Relaxed structures from a DFT study of these cases:
- tetrakis(dimethylamido)hafnium adsorbed on a full inhibitor layer of benzaldehyde (bound by benzaldehyde → C7H5O* + ½ H2; 2.0 per nm²) on bare W(110)
- the reaction Hf(NMe2)4 → C8H23HfN4* + H* (by C-H scission; Hf(NMe2)4 = tetrakis(dimethylamido)hafnium) at a full inhibitor layer of benzaldehyde (bound by benzaldehyde → C7H5O* + ½ H2; 2.0 per nm²) on bare W(110)
- the reaction [C7H5O]* + Hf(NMe2)4 → NMe2* + [C7H5O]Hf(NMe2)3* (Hf(NMe2)4 = tetrakis(dimethylamido)hafnium) at a full inhibitor layer of benzaldehyde (bound by benzaldehyde → C7H5O* + ½ H2; 2.0 per nm²) on bare W(110)
- the reaction Hf(NMe2)4 → Hf(NMe2)3* + NMe2* (Hf(NMe2)4 = tetrakis(dimethylamido)hafnium) at a full inhibitor layer of benzaldehyde (bound by benzaldehyde → C7H5O* + ½ H2; 2.0 per nm²) on bare W(110)
- tetrakis(dimethylamido)hafnium adsorbed on a full inhibitor layer of benzaldehyde (bound by benzaldehyde → C7H5O* + ½ H2; 2.0 per nm²), less one molecule per cell, on bare W(110)
- the reaction Hf(NMe2)4 → C8H23HfN4* + H* (by C-H scission; Hf(NMe2)4 = tetrakis(dimethylamido)hafnium) at a full inhibitor layer of benzaldehyde (bound by benzaldehyde → C7H5O* + ½ H2; 2.0 per nm²), less one molecule per cell, on bare W(110)

They can include metastable forms and reference structures, such as a clean host or a free molecule. Learned potentials proposed many of the starting structures, and made any amorphous part.

A slab (C22H34HfN4O2W84), relaxed in r2SCAN+rVV10 with the first 42 atoms held:
147
Lattice="12.9382 0 0 -5.9863 11.47 0 0 0 27.5" pbc="T T F"
W 3.862 0.273 6
W 11.586 0.819 6
W 6.373 1.365 6
W 1.159 1.912 6
W 8.883 2.458 6
W 3.669 3.004 6
W -1.545 3.55 6
W 6.179 4.096 6
W 0.965 4.643 6
W 8.69 5.189 6
W 3.476 5.735 6
W -1.738 6.281 6
W 5.986 6.827 6
W 0.772 7.374 6
W 8.497 7.92 6
W 3.283 8.466 6
W -1.931 9.012 6
W 5.793 9.558 6
W 0.579 10.104 6
W -4.635 10.651 6
W 3.09 11.197 6
W 0 0 8.235
W 7.724 0.546 8.235
W 2.51 1.092 8.235
W 10.235 1.639 8.235
W 5.021 2.185 8.235
W -0.193 2.731 8.235
W 7.531 3.277 8.235
W 2.317 3.823 8.235
W 10.042 4.37 8.235
W 4.828 4.916 8.235
W -0.386 5.462 8.235
W 7.338 6.008 8.235
W 2.124 6.554 8.235
W -3.09 7.101 8.235
W 4.635 7.647 8.235
W -0.579 8.193 8.235
W 7.145 8.739 8.235
W 1.931 9.285 8.235
W -3.283 9.832 8.235
W 4.441 10.378 8.235
W -0.772 10.924 8.235
W 11.578 0.812 10.444
W 0.781 7.373 10.449
W -1.928 8.992 10.445
W 5.788 9.54 10.434
W -4.653 10.678 10.432
W 3.854 0.265 10.466
W 6.382 1.393 10.466
W 1.17 1.934 10.475
W 8.885 2.45 10.473
W 3.669 3.012 10.511
W -1.525 3.549 10.47
W 6.198 4.109 10.472
W 0.989 4.664 10.479
W 8.693 5.168 10.478
W 3.473 5.738 10.514
W -1.727 6.28 10.472
W 5.965 6.824 10.476
W 8.499 7.913 10.459
W 3.267 8.467 10.476
W 0.581 10.111 10.478
W 3.098 11.205 10.501
W 5.032 2.204 12.603
W -0.11 2.756 12.57
W -0.405 5.448 12.622
W 7.111 8.749 12.568
W -3.306 9.818 12.595
W -0.806 11.019 12.564
W -5.975 11.463 12.637
W 7.732 0.551 12.742
W 10.351 1.68 12.68
W 10.067 4.337 12.691
W 4.898 4.914 12.678
W 7.346 6.066 12.664
W 2.043 6.615 12.717
W -3.106 7.056 12.696
W -0.601 8.247 12.676
W 1.847 9.27 12.657
W 4.424 10.343 12.695
W 2.5 1.084 12.801
W 7.556 3.253 12.777
W 4.617 7.694 12.775
W 2.421 3.801 12.859
H 8.584 6.563 13.969
C -2.471 8.391 14.261
C 3.134 11.046 14.271
O 1.865 10.494 14.373
C 5.779 5.896 14.543
C -4.717 9.477 14.505
H 6.896 6.227 14.569
O -1.147 8.504 14.6
C 9.084 0.959 14.737
H 7.793 8.479 14.696
C -3.285 9.523 14.729
C -2.697 10.843 14.683
C 1.034 0.439 14.818
C 9.036 3.823 14.832
H 0.034 5.105 14.76
N 4.977 7.087 14.849
C 7.35 10.627 14.764
C 2.488 0.573 14.912
C 7.812 1.666 14.856
C 10.334 1.668 14.881
C 10.291 3.106 14.851
H 4.39 2.201 15.009
C 7.777 3.106 14.986
H -1.637 10.916 14.957
N 2.788 3.63 15.093
N 1.446 6.637 15.112
H 6.959 1.115 15.236
H -1.776 3.634 15.222
H 9.05 4.839 15.207
Hf 3.301 5.741 15.23
H -0.665 6.726 15.208
H 0.465 1.236 15.278
H 11.163 1.151 15.341
H 6.45 10.47 15.346
H 0.73 3.321 15.439
H 5.863 5.222 15.418
C 0.147 6.025 15.376
H 0.913 8.678 15.408
H 2.859 1.261 15.645
C 4.041 3.057 15.62
H 7.02 3.549 15.621
H 4.868 3.768 15.606
C 1.559 7.916 15.838
H 2.586 8.296 15.786
C 5.413 7.956 15.945
H 6.482 8.169 15.882
H 4.871 8.901 15.88
C 1.656 3.386 16.012
H 0.066 5.667 16.414
H 1.78 2.458 16.57
H 3.926 2.737 16.66
H 1.543 4.177 16.759
H 5.213 7.502 16.918
H 1.285 7.787 16.89
H 5.653 5.126 17.334
N 3.596 5.643 17.321
H 1.591 6.045 17.866
C 4.811 5.269 18.016
C 2.56 5.831 18.317
H 4.684 4.334 18.585
H 5.119 6.039 18.742
H 2.436 4.933 18.946
H 2.794 6.665 18.998
